Relaxed structures from a DFT study of a regular N atom near the interface of nitrided SiO2 on the polar faces of 4H-SiC

They can include metastable forms and reference structures, such as a clean host or a free molecule. Learned potentials proposed many of the starting structures, and made any amorphous part.

A reaction's end (C83H4N13O62Si122, charge +1), relaxed in r2SCAN:
284
Lattice="11.0972 0 0 -0.4268 11.089 0 -0.4669 -0.38 26.8402" pbc="T T T"
C 7.983 0.695 0.547
C 2.024 2.053 0.716
C 3.284 7.283 0.698
C 0.206 7.942 0.688
C 10.127 2.933 0.798
C 6.341 6.508 0.756
N 5.002 1.371 0.926
C 1.213 5.052 0.866
N 8.372 8.78 0.889
N 5.403 9.56 0.869
N 2.447 10.243 0.944
N 10.54 10.965 0.9
N 7.092 3.601 0.973
N 4.19 4.278 0.975
N 9.248 5.818 1.009
Si 9.726 1.129 1.306
Si 6.678 1.896 1.349
Si 5.026 7.846 1.278
Si 1.991 8.545 1.331
Si 10.043 9.283 1.293
Si 7.101 10.001 1.252
Si 1.574 0.318 1.358
Si 3.754 2.582 1.36
Si 0.761 3.326 1.424
Si 8.774 4.129 1.429
Si 5.839 4.77 1.434
Si 2.942 5.509 1.425
Si 8.047 7.07 1.403
Si 4.136 10.751 1.359
Si -0.161 6.243 1.465
C 9.68 1.127 3.214
C 6.706 1.85 3.244
C 4.991 7.766 3.199
C 1.989 8.49 3.232
C 10.122 9.232 3.211
C 7.125 10.022 3.186
C 1.575 0.371 3.251
C 3.71 2.585 3.261
C 0.742 3.327 3.294
C 8.828 4.081 3.3
C 5.853 4.822 3.303
C 2.879 5.557 3.296
C -0.122 6.281 3.319
C 7.977 7.05 3.281
C 4.139 10.726 3.251
Si 8.834 10.48 3.841
Si 6.273 0.133 3.874
Si 3.284 0.863 3.888
Si 0.296 1.598 3.881
Si 8.403 2.346 3.885
Si 5.423 3.083 3.895
Si 2.45 3.822 3.909
Si 10.544 4.554 3.918
Si 7.553 5.322 3.918
Si 4.58 6.056 3.901
Si 1.588 6.78 3.904
Si 9.687 7.532 3.901
Si 6.696 8.291 3.856
Si 3.707 8.999 3.86
Si 0.718 9.732 3.869
C 6.272 0.131 5.782
C 3.287 0.866 5.787
C 0.296 1.6 5.777
C 8.408 2.344 5.784
C 5.428 3.087 5.79
C 2.444 3.827 5.797
C 10.544 4.562 5.802
C 7.553 5.318 5.804
C 4.576 6.056 5.795
C 1.584 6.783 5.799
C 9.685 7.53 5.793
C 6.691 8.276 5.771
C 3.707 8.996 5.774
C 0.723 9.729 5.773
C 8.832 10.472 5.754
Si 1.577 0.363 6.39
Si 9.685 1.102 6.385
Si 6.703 1.852 6.409
Si 3.724 2.593 6.404
Si 0.732 3.328 6.399
Si 8.829 4.077 6.399
Si 5.848 4.817 6.414
Si 2.872 5.556 6.409
Si -0.132 6.297 6.402
Si 7.975 7.044 6.41
Si 4.99 7.777 6.411
Si 2.004 8.506 6.414
Si 10.114 9.251 6.403
Si 7.124 9.992 6.398
Si 4.137 10.722 6.405
C 1.58 0.358 8.277
C 9.684 1.096 8.272
C 6.701 1.856 8.307
C 3.728 2.598 8.291
C 0.732 3.33 8.287
C 8.823 4.082 8.28
C 5.843 4.816 8.315
C 2.873 5.555 8.298
C -0.137 6.303 8.287
C 7.977 7.04 8.312
C 4.988 7.771 8.312
C 2.001 8.505 8.321
C 10.115 9.254 8.305
C 7.122 9.988 8.301
C 4.135 10.72 8.31
Si -0.121 -0.111 8.926
Si 7.981 0.622 8.928
Si 4.992 1.359 8.931
Si 2.029 2.072 8.878
Si 10.091 2.828 8.855
Si 7.126 3.585 8.925
Si 4.139 4.321 8.942
Si 1.157 5.088 8.883
Si 9.265 5.8 8.92
Si 6.269 6.543 8.936
Si 0.288 8.017 8.945
Si 8.408 8.77 8.932
Si 5.415 9.489 8.941
Si 2.425 10.229 8.947
Si 3.282 7.273 8.95
C 2.037 2.062 10.744
C 10.084 2.824 10.71
C -0.115 -0.101 10.838
C 7.979 0.626 10.835
C 4.985 1.36 10.834
C 7.135 3.591 10.836
C 1.155 5.099 10.752
C 9.268 5.796 10.834
C 6.276 6.546 10.849
C 8.412 8.778 10.836
C 4.143 4.324 10.871
C 3.272 7.264 10.866
C 0.274 8.013 10.864
C 5.407 9.477 10.851
C 2.417 10.224 10.866
Si 0.727 3.325 11.146
Si 9.7 1.134 11.433
Si 6.689 1.862 11.44
Si 8.869 4.052 11.403
Si 5.87 4.824 11.449
Si 7.995 7.05 11.419
Si 1.583 0.389 11.495
Si 3.693 2.586 11.455
Si 2.828 5.538 11.484
Si -0.125 6.274 11.485
Si 4.975 7.748 11.492
Si 1.979 8.493 11.489
Si 10.117 9.281 11.473
Si 7.11 9.992 11.458
Si 4.132 10.72 11.46
C 0.732 3.309 12.874
C 9.709 1.165 13.337
C 6.666 1.878 13.315
C 8.938 4.009 13.331
C 8.017 7.086 13.303
C 3.652 2.58 13.368
C 5.723 4.781 13.377
C 2.762 5.497 13.428
C 4.953 7.707 13.424
C 1.961 8.484 13.38
C 10.115 9.328 13.392
C 7.099 9.993 13.355
C 4.128 10.707 13.355
C 1.579 0.41 13.493
C -0.148 6.252 13.462
Si 0.345 1.823 13.903
Si 8.387 2.336 13.937
Si 2.199 3.716 13.897
Si -0.337 4.365 13.912
Si 3.677 8.986 13.935
Si 6.243 0.147 13.962
Si 3.313 0.865 14.017
Si 5.351 3.056 13.999
Si 8.027 5.412 13.954
Si 9.708 7.625 13.984
Si 6.678 8.255 13.995
Si 8.792 10.552 13.959
Si 4.431 5.983 14.064
Si 1.543 6.746 14.105
Si 0.722 9.752 14.08
H 6.361 5.066 14.248
C 0.729 3.284 15.205
H 6.712 8.219 15.475
O 3.627 0.959 15.641
O 8.372 2.195 15.574
O 8.111 5.448 15.561
O 3.51 8.957 15.561
O 8.543 10.744 15.592
N 6.29 0.408 15.704
O 4.533 5.675 15.691
N 9.542 7.81 15.694
N 5.349 3.098 15.754
N 0.763 9.457 15.829
N 1.657 6.822 15.878
Si 7.912 0.755 16.216
Si 5.041 1.454 16.317
H 0.71 3.265 16.293
Si 2.159 8.467 16.313
Si 9.075 6.37 16.507
Si 5.002 4.497 16.743
Si -0.587 8.821 16.726
O 10.42 5.471 16.761
Si 0.671 6.293 17.224
O 6.154 5.193 17.659
O 0.054 7.718 17.745
O 7.907 0.878 17.79
O 8.228 6.814 17.768
O 2.608 8.443 17.841
O 9.784 9.733 17.837
O 4.896 1.524 17.927
O 3.929 3.947 17.857
Si 6.879 6.353 18.529
O 1.218 5.693 18.64
O 5.949 7.667 18.703
Si 4.003 2.603 18.786
O 0.285 0.686 18.858
O 2.518 2.015 18.999
Si 10.021 10.499 19.242
Si 7.621 0.391 19.301
O 6.033 10.34 19.331
Si 2.476 8.877 19.384
O 2.081 10.444 19.376
Si 1.728 0.761 19.602
O 9.005 -0.239 19.801
Si 5.543 8.838 19.759
O 7.453 5.779 19.915
O 3.954 8.79 20.015
O 10.159 6.212 20.113
Si 0.702 6.393 20.058
O 1.436 7.862 20.115
O 7.418 1.743 20.153
O 4.652 2.826 20.234
O -0.367 9.82 20.567
Si 8.819 5.518 20.756
O 8.944 3.893 20.885
O 6.246 8.44 21.149
O 1.428 0.867 21.202
Si 7.932 2.711 21.363
O 1.209 5.659 21.408
Si 5.142 2.623 21.762
Si 0.217 10.67 21.85
O 6.563 3.389 21.928
O 5.445 1.075 22.155
O 8.567 6.163 22.204
O 7.593 10.429 22.163
O 8.667 1.832 22.51
Si 6.609 9.205 22.512
O 10.528 0.029 22.789
O 3.99 3.122 22.762
O 1.269 9.891 22.805
Si 8.973 0.32 23.013
Si 1.303 5.782 23.015
O 5.302 9.805 23.242
Si 5.278 0.234 23.532
Si 7.729 6.614 23.491
O 2.355 6.925 23.453
O 7.339 8.169 23.468
O 1.838 4.372 23.562
O 6.396 5.708 23.66
O -0.097 6.123 23.734
O 3.716 0.228 23.861
Si 3.191 3.659 24.05
Si 2.042 10.353 24.163
O 8.619 0 24.577
O 4.598 7.316 24.711
O 6.136 0.86 24.777
O 4.207 4.677 24.791
Si 5.304 5.859 24.832
O 8.636 6.524 24.805
Si 3.001 7.525 24.799
O 2.588 9.062 24.942
O 1.507 0.125 25.126
O 2.652 2.528 25.076
Si 10.125 6.043 25.094
O -0.054 2.152 25.207
O 8.267 2.36 25.348
Si 7.597 0.858 25.513
O 9.982 4.462 25.462
Si 1.423 1.647 25.679
Si 9.732 2.903 25.817
O 2.523 6.699 26.122
O -0.291 7.138 26.12
O 6.143 5.854 26.209
H 0.79 4.678 26.615

A reaction's end (C83H4N13O62Si122, charge +1), relaxed in r2SCAN:
284
Lattice="11.0972 0 0 -0.4268 11.089 0 -0.4669 -0.38 26.8402" pbc="T T T"
C 7.986 0.703 0.547
C 2.028 2.06 0.717
C 3.289 7.289 0.697
C 0.211 7.949 0.691
C 10.131 2.941 0.799
C 6.343 6.516 0.758
N 5.007 1.378 0.927
C 1.217 5.059 0.867
N 8.377 8.787 0.891
N 5.408 9.566 0.87
N 2.452 10.25 0.945
N 10.545 10.972 0.901
N 7.097 3.608 0.976
N 4.195 4.285 0.976
N 9.253 5.825 1.01
Si 9.731 1.136 1.309
Si 5.03 7.853 1.282
Si 1.996 8.552 1.334
Si 10.048 9.29 1.297
Si 7.106 10.008 1.255
Si 1.579 0.325 1.362
Si 6.682 1.903 1.354
Si 3.76 2.589 1.363
Si 0.766 3.333 1.427
Si 8.779 4.136 1.433
Si 5.844 4.777 1.438
Si 2.947 5.515 1.428
Si 8.051 7.077 1.405
Si 4.141 10.758 1.363
Si -0.156 6.25 1.469
C 9.686 1.134 3.216
C 6.712 1.856 3.247
C 4.996 7.773 3.201
C 1.995 8.497 3.233
C 10.128 9.239 3.214
C 7.131 10.029 3.188
C 1.581 0.378 3.254
C 3.715 2.591 3.263
C 0.748 3.334 3.296
C 8.834 4.088 3.302
C 5.858 4.828 3.306
C 2.885 5.563 3.298
C -0.117 6.287 3.321
C 7.983 7.057 3.282
C 4.145 10.733 3.253
Si 8.84 10.487 3.845
Si 6.279 0.14 3.878
Si 3.29 0.869 3.892
Si 0.303 1.604 3.885
Si 8.41 2.353 3.889
Si 5.429 3.089 3.899
Si 2.456 3.829 3.913
Si 10.55 4.561 3.923
Si 7.56 5.328 3.921
Si 4.586 6.063 3.905
Si 1.594 6.786 3.908
Si 9.693 7.538 3.905
Si 6.702 8.297 3.859
Si 3.713 9.006 3.863
Si 0.725 9.738 3.873
C 6.279 0.137 5.784
C 3.293 0.872 5.79
C 0.304 1.606 5.781
C 8.415 2.35 5.787
C 5.435 3.092 5.792
C 2.451 3.833 5.8
C 10.553 4.568 5.806
C 7.561 5.324 5.806
C 4.584 6.063 5.796
C 1.591 6.79 5.801
C 9.692 7.537 5.795
C 6.698 8.282 5.772
C 3.714 9.003 5.776
C 0.731 9.736 5.776
C 8.839 10.479 5.757
Si 1.585 0.37 6.396
Si 9.693 1.109 6.391
Si 6.71 1.858 6.412
Si 3.731 2.599 6.408
Si 0.739 3.334 6.406
Si 8.837 4.083 6.404
Si 5.856 4.823 6.417
Si 2.879 5.563 6.412
Si -0.124 6.303 6.407
Si 7.982 7.05 6.414
Si 4.998 7.784 6.413
Si 2.011 8.513 6.418
Si 10.121 9.258 6.407
Si 7.132 9.998 6.402
Si 4.145 10.728 6.409
C 1.589 0.366 8.285
C 9.694 1.104 8.277
C 6.71 1.861 8.31
C 3.737 2.603 8.294
C 0.741 3.336 8.295
C 8.832 4.088 8.283
C 5.852 4.822 8.313
C 2.881 5.563 8.297
C -0.129 6.308 8.29
C 7.985 7.045 8.313
C 4.997 7.778 8.312
C 2.01 8.512 8.323
C 10.123 9.261 8.309
C 7.131 9.994 8.305
C 4.143 10.727 8.314
Si -0.112 -0.106 8.932
Si 7.992 0.627 8.929
Si 5 1.366 8.935
Si 2.039 2.079 8.888
Si 10.098 2.837 8.866
Si 7.136 3.592 8.93
Si 4.148 4.328 8.941
Si 1.167 5.095 8.888
Si 9.272 5.805 8.928
Si 6.277 6.548 8.939
Si 0.296 8.022 8.948
Si 8.417 8.772 8.936
Si 5.424 9.495 8.944
Si 3.292 7.28 8.952
Si 2.434 10.235 8.952
C 10.091 2.836 10.722
C -0.104 -0.096 10.847
C 7.995 0.631 10.836
C 4.995 1.366 10.842
C 2.051 2.07 10.761
C 7.143 3.596 10.834
C 1.168 5.106 10.755
C 9.275 5.801 10.838
C 6.28 6.548 10.843
C 8.421 8.779 10.838
C 4.151 4.331 10.86
C 3.283 7.272 10.867
C 0.284 8.018 10.864
C 5.418 9.486 10.855
C 2.428 10.229 10.873
Si 0.736 3.336 11.157
Si 9.716 1.144 11.437
Si 6.707 1.868 11.428
Si 8.871 4.065 11.435
Si 7.996 7.048 11.437
Si 1.595 0.394 11.503
Si 3.711 2.606 11.457
Si 5.871 4.826 11.464
Si 2.845 5.544 11.484
Si -0.117 6.277 11.488
Si 4.988 7.752 11.493
Si 1.987 8.495 11.49
Si 10.125 9.279 11.476
Si 7.127 9.996 11.454
Si 4.142 10.725 11.464
C 0.738 3.327 12.885
C 9.733 1.169 13.349
C 6.693 1.874 13.314
C 8.003 7.058 13.309
C 3.696 2.622 13.403
C 8.905 4.048 13.367
C 5.91 4.832 13.398
C 2.823 5.506 13.428
C -0.127 6.252 13.45
C 4.971 7.721 13.428
C 1.97 8.485 13.382
C 10.12 9.311 13.393
C 7.119 10.005 13.351
C 4.139 10.713 13.369
C 1.599 0.419 13.511
Si 6.262 0.143 13.941
Si 0.367 1.841 13.913
Si 8.42 2.353 13.918
Si 5.435 3.121 13.915
Si 2.205 3.75 13.901
Si -0.37 4.387 13.909
Si 7.673 5.337 13.925
Si 3.681 8.979 13.943
Si 8.818 10.547 13.946
Si 3.338 0.89 14.011
Si 4.543 5.962 14.041
Si 9.682 7.582 13.965
Si 6.704 8.259 13.982
Si 1.565 6.735 14.09
Si 0.723 9.741 14.085
C 0.738 3.306 15.21
H 6.715 8.255 15.464
O 3.653 1.034 15.649
O 8.329 2.195 15.578
O 7.932 5.438 15.556
O 3.484 8.952 15.569
O 8.582 10.741 15.591
N 6.317 0.376 15.703
O 4.516 5.632 15.692
N 9.499 7.774 15.678
N 5.566 3.099 15.815
N 0.737 9.424 15.835
H 6.595 3.085 15.943
N 1.634 6.788 15.871
Si 7.944 0.721 16.214
Si 5.074 1.361 16.344
H 0.724 3.284 16.3
Si 2.133 8.429 16.311
Si 8.981 6.319 16.44
O 10.349 5.442 16.708
Si -0.625 8.772 16.712
Si 4.983 4.558 16.8
Si 0.608 6.249 17.191
O 0.029 7.679 17.732
O 7.905 0.874 17.785
O 3.886 3.873 17.784
O 6.096 5.193 17.766
O 8.212 6.769 17.759
O 2.606 8.392 17.834
O 9.749 9.681 17.838
O 4.925 1.496 17.941
O 1.158 5.646 18.614
Si 6.879 6.384 18.566
O 5.948 7.698 18.699
O 0.258 0.646 18.833
Si 3.98 2.561 18.771
O 2.504 1.96 18.946
Si 9.998 10.458 19.233
Si 7.611 0.386 19.3
O 2.055 10.406 19.341
O 6.003 10.358 19.326
Si 2.46 8.841 19.367
Si 1.703 0.719 19.568
O 8.985 -0.263 19.794
Si 5.522 8.854 19.762
O 7.434 5.834 19.963
Si 0.679 6.364 20.039
O 3.935 8.783 20.013
O 7.407 1.744 20.14
O 10.138 6.213 20.117
O 1.423 7.827 20.098
O 4.612 2.821 20.215
O -0.384 9.803 20.568
Si 8.808 5.525 20.774
O 8.915 3.896 20.863
O 6.23 8.459 21.148
O 1.425 0.849 21.168
Si 7.908 2.717 21.352
O 1.188 5.641 21.399
Si 5.113 2.624 21.75
Si 0.204 10.669 21.84
O 6.531 3.397 21.896
O 5.427 1.081 22.15
O 8.583 6.137 22.238
O 7.591 10.434 22.161
O 8.635 1.844 22.506
Si 6.606 9.212 22.515
O 3.961 3.13 22.741
O 10.518 0.063 22.767
O 1.252 9.899 22.804
Si 8.963 0.336 23.009
Si 1.289 5.783 23.007
O 5.305 9.815 23.25
O 2.347 6.922 23.441
Si 5.272 0.243 23.534
Si 7.731 6.613 23.508
O 7.341 8.167 23.455
O 1.82 4.375 23.565
O 6.4 5.706 23.668
O -0.104 6.136 23.733
O 3.71 0.227 23.858
Si 3.177 3.663 24.044
Si 2.032 10.355 24.161
O 8.616 0.011 24.572
O 4.591 7.316 24.69
O 6.136 0.876 24.771
O 4.203 4.675 24.777
Si 5.297 5.86 24.831
O 8.635 6.541 24.825
Si 2.994 7.523 24.79
O 2.577 9.059 24.931
O 1.501 0.129 25.126
O 2.65 2.527 25.068
Si 10.127 6.054 25.1
O -0.054 2.158 25.207
O 8.269 2.368 25.348
Si 7.596 0.869 25.515
O 9.983 4.47 25.459
Si 1.422 1.651 25.682
Si 9.734 2.912 25.821
O 2.53 6.699 26.119
O -0.282 7.146 26.122
O 6.131 5.861 26.208
H 0.795 4.685 26.617

A reaction's end (C83H4N13O62Si122, charge +1), relaxed in HSE06:
284
Lattice="11.0972 0 0 -0.4268 11.089 0 -0.4669 -0.38 26.8402" pbc="T T T"
C 7.991 0.698 0.562
C 2.032 2.059 0.732
C 3.289 7.289 0.706
C 0.205 7.942 0.695
C 10.131 2.937 0.821
C 6.338 6.515 0.766
C 1.216 5.056 0.887
N 8.375 8.784 0.913
N 5.406 9.564 0.895
N 10.546 10.968 0.923
N 5.008 1.375 0.952
N 7.097 3.605 0.998
N 4.195 4.282 1
N 9.249 5.821 1.034
N 2.452 10.247 0.967
Si 9.732 1.131 1.326
Si 5.027 7.852 1.302
Si 1.992 8.547 1.347
Si 10.047 9.285 1.313
Si 7.105 10.006 1.274
Si 1.579 0.322 1.377
Si 6.684 1.899 1.369
Si 3.761 2.586 1.383
Si 0.767 3.329 1.443
Si 2.947 5.514 1.443
Si 8.047 7.074 1.42
Si 4.14 10.756 1.384
Si 8.777 4.133 1.452
Si 5.844 4.775 1.454
Si -0.16 6.247 1.484
C 9.685 1.131 3.231
C 4.993 7.771 3.217
C 1.992 8.495 3.246
C 10.127 9.236 3.226
C 7.13 10.027 3.203
C 1.579 0.377 3.268
C 6.711 1.854 3.261
C 3.714 2.589 3.279
C 0.748 3.331 3.311
C 8.832 4.085 3.319
C 5.856 4.826 3.321
C 2.883 5.562 3.312
C -0.119 6.285 3.336
C 7.978 7.055 3.296
C 4.142 10.731 3.271
Si 6.277 0.138 3.89
Si 3.288 0.868 3.904
Si 0.301 1.602 3.895
Si 8.408 2.35 3.9
Si 5.428 3.087 3.909
Si 2.455 3.827 3.924
Si 10.548 4.558 3.932
Si 7.557 5.327 3.932
Si 4.584 6.062 3.916
Si 1.591 6.785 3.918
Si 9.689 7.536 3.914
Si 6.698 8.296 3.869
Si 3.71 9.004 3.874
Si 0.723 9.737 3.883
Si 8.839 10.484 3.854
C 6.276 0.135 5.793
C 3.291 0.872 5.801
C 0.301 1.605 5.79
C 8.411 2.348 5.796
C 5.432 3.091 5.801
C 2.448 3.832 5.811
C 10.549 4.566 5.814
C 7.557 5.323 5.814
C 4.58 6.062 5.804
C 1.588 6.79 5.809
C 9.688 7.535 5.802
C 6.694 8.281 5.779
C 3.711 9.003 5.785
C 0.728 9.735 5.784
C 8.836 10.477 5.763
Si 1.582 0.369 6.4
Si 9.69 1.106 6.393
Si 6.706 1.856 6.418
Si 3.728 2.598 6.414
Si 0.736 3.332 6.41
Si 8.832 4.082 6.405
Si 5.851 4.822 6.42
Si 2.876 5.562 6.415
Si -0.129 6.303 6.409
Si 7.978 7.049 6.417
Si 4.994 7.783 6.418
Si 2.008 8.512 6.422
Si 10.117 9.257 6.41
Si 7.129 9.996 6.405
Si 4.142 10.728 6.415
C 1.586 0.366 8.287
C 9.69 1.101 8.276
C 6.704 1.859 8.315
C 3.733 2.604 8.302
C 0.736 3.336 8.3
C 8.825 4.087 8.282
C 5.847 4.821 8.315
C 2.877 5.563 8.3
C -0.134 6.309 8.29
C 7.98 7.044 8.314
C 4.992 7.776 8.314
C 2.006 8.512 8.326
C 10.12 9.26 8.308
C 7.127 9.992 8.303
C 4.14 10.727 8.32
Si -0.116 -0.107 8.929
Si 7.988 0.624 8.927
Si 4.996 1.366 8.941
Si 2.034 2.079 8.886
Si 10.089 2.835 8.857
Si 7.129 3.59 8.927
Si 4.144 4.33 8.941
Si 1.162 5.098 8.882
Si 9.266 5.804 8.924
Si 6.272 6.546 8.938
Si 0.291 8.022 8.945
Si 8.413 8.771 8.933
Si 5.422 9.493 8.942
Si 3.288 7.281 8.95
Si 2.43 10.235 8.951
C 10.08 2.833 10.71
C -0.104 -0.097 10.838
C 7.991 0.627 10.827
C 2.043 2.075 10.762
C 7.133 3.593 10.825
C 1.161 5.111 10.75
C 9.268 5.799 10.829
C 6.275 6.543 10.838
C 8.417 8.778 10.829
C 5.416 9.48 10.846
C 4.987 1.37 10.856
C 4.145 4.338 10.864
C 3.278 7.273 10.864
C 0.278 8.019 10.857
C 2.424 10.23 10.869
Si 0.722 3.341 11.123
Si 9.712 1.139 11.425
Si 6.711 1.867 11.428
Si 3.699 2.621 11.436
Si 8.857 4.062 11.416
Si 7.99 7.049 11.426
Si 7.123 9.993 11.447
Si 1.591 0.393 11.498
Si 5.871 4.823 11.47
Si 2.837 5.55 11.471
Si -0.129 6.283 11.476
Si 4.987 7.747 11.488
Si 1.981 8.496 11.479
Si 10.118 9.281 11.468
Si 4.142 10.716 11.457
C 0.69 3.334 12.856
C 9.745 1.163 13.329
C 6.731 1.853 13.298
C 8.874 4.042 13.338
C 7.999 7.06 13.292
C 7.118 9.997 13.335
C 4.156 10.675 13.35
C 3.805 2.524 13.374
C 5.912 4.823 13.39
C 2.813 5.518 13.427
C -0.143 6.255 13.437
C 4.969 7.699 13.414
C 1.964 8.489 13.366
C 10.116 9.315 13.379
C 1.601 0.426 13.499
Si 6.273 0.139 13.945
Si 0.353 1.838 13.889
Si 8.432 2.338 13.92
Si 1.988 3.92 13.925
Si 10.641 4.404 13.877
Si 7.665 5.343 13.918
Si 3.687 8.954 13.929
Si 8.808 10.547 13.941
Si 3.358 0.803 14.016
Si 5.551 3.106 13.995
Si 9.669 7.593 13.956
Si 6.701 8.255 13.966
Si 4.559 5.949 14.062
Si 1.542 6.766 14.089
Si 0.714 9.743 14.071
H 3.442 3.047 14.311
C 0.647 3.333 15.193
H 6.711 8.252 15.446
O 7.972 5.458 15.524
O 3.481 8.934 15.547
O 3.649 0.967 15.628
O 8.402 2.185 15.556
O 8.558 10.739 15.571
N 6.312 0.407 15.68
N 5.391 3.093 15.741
O 4.539 5.648 15.691
N 9.503 7.791 15.664
N 0.737 9.432 15.809
N 1.623 6.801 15.859
Si 7.933 0.751 16.194
Si 5.073 1.453 16.297
H 0.633 3.331 16.279
Si 2.127 8.442 16.297
Si 8.988 6.336 16.431
Si 5.029 4.487 16.741
O 10.36 5.461 16.691
Si -0.623 8.792 16.697
Si 0.604 6.272 17.189
O 6.137 5.179 17.699
O 8.216 6.786 17.741
O 0.026 7.699 17.715
O 7.912 0.869 17.766
O 3.938 3.911 17.825
O 2.583 8.429 17.817
O 9.783 9.715 17.821
O 4.915 1.511 17.903
Si 6.88 6.353 18.53
O 1.153 5.666 18.605
O 5.955 7.668 18.699
O 0.278 0.67 18.829
Si 4.003 2.573 18.76
O 2.519 1.979 18.942
Si 10.017 10.485 19.223
Si 7.619 0.376 19.273
O 6.026 10.334 19.302
Si 2.462 8.858 19.359
O 2.063 10.422 19.363
Si 1.72 0.743 19.569
Si 5.532 8.838 19.742
O 8.997 -0.259 19.772
O 7.451 5.803 19.924
Si 0.681 6.375 20.037
O 3.942 8.778 19.98
O 7.412 1.721 20.131
O 10.144 6.202 20.119
O 1.423 7.838 20.081
O 4.618 2.779 20.223
O -0.372 9.835 20.562
O 8.924 3.875 20.847
Si 8.809 5.502 20.754
O 6.217 8.465 21.143
O 1.428 0.878 21.165
Si 7.913 2.699 21.334
O 1.193 5.667 21.4
Si 5.127 2.608 21.749
Si 0.214 10.697 21.834
O 6.543 3.383 21.881
O 5.445 1.074 22.175
O 8.569 6.104 22.221
O 7.623 10.411 22.16
O 8.634 1.832 22.497
Si 6.62 9.204 22.506
O 10.53 0.075 22.771
O 3.99 3.119 22.755
O 1.263 9.932 22.801
Si 8.972 0.331 23.005
Si 1.295 5.776 23.007
O 5.339 9.816 23.266
O 7.35 8.145 23.431
O 1.841 4.364 23.532
Si 7.735 6.594 23.495
O 2.341 6.915 23.462
Si 5.293 0.235 23.552
O 6.402 5.699 23.688
O -0.091 6.109 23.754
O 3.734 0.212 23.884
Si 3.189 3.661 24.038
Si 2.038 10.362 24.165
O 8.621 0.014 24.57
O 4.585 7.316 24.691
O 6.146 0.866 24.796
O 4.198 4.681 24.781
Si 5.293 5.863 24.839
O 8.645 6.531 24.808
Si 2.991 7.524 24.8
O 2.557 9.054 24.93
O 1.517 0.14 25.136
O 2.65 2.541 25.075
Si 10.128 6.046 25.111
O -0.045 2.168 25.234
O 8.281 2.36 25.37
Si 7.608 0.863 25.523
O 9.98 4.47 25.494
Si 1.432 1.658 25.692
Si 9.74 2.91 25.843
O 2.544 6.717 26.144
O -0.296 7.136 26.145
O 6.105 5.871 26.228
H 0.788 4.682 26.638
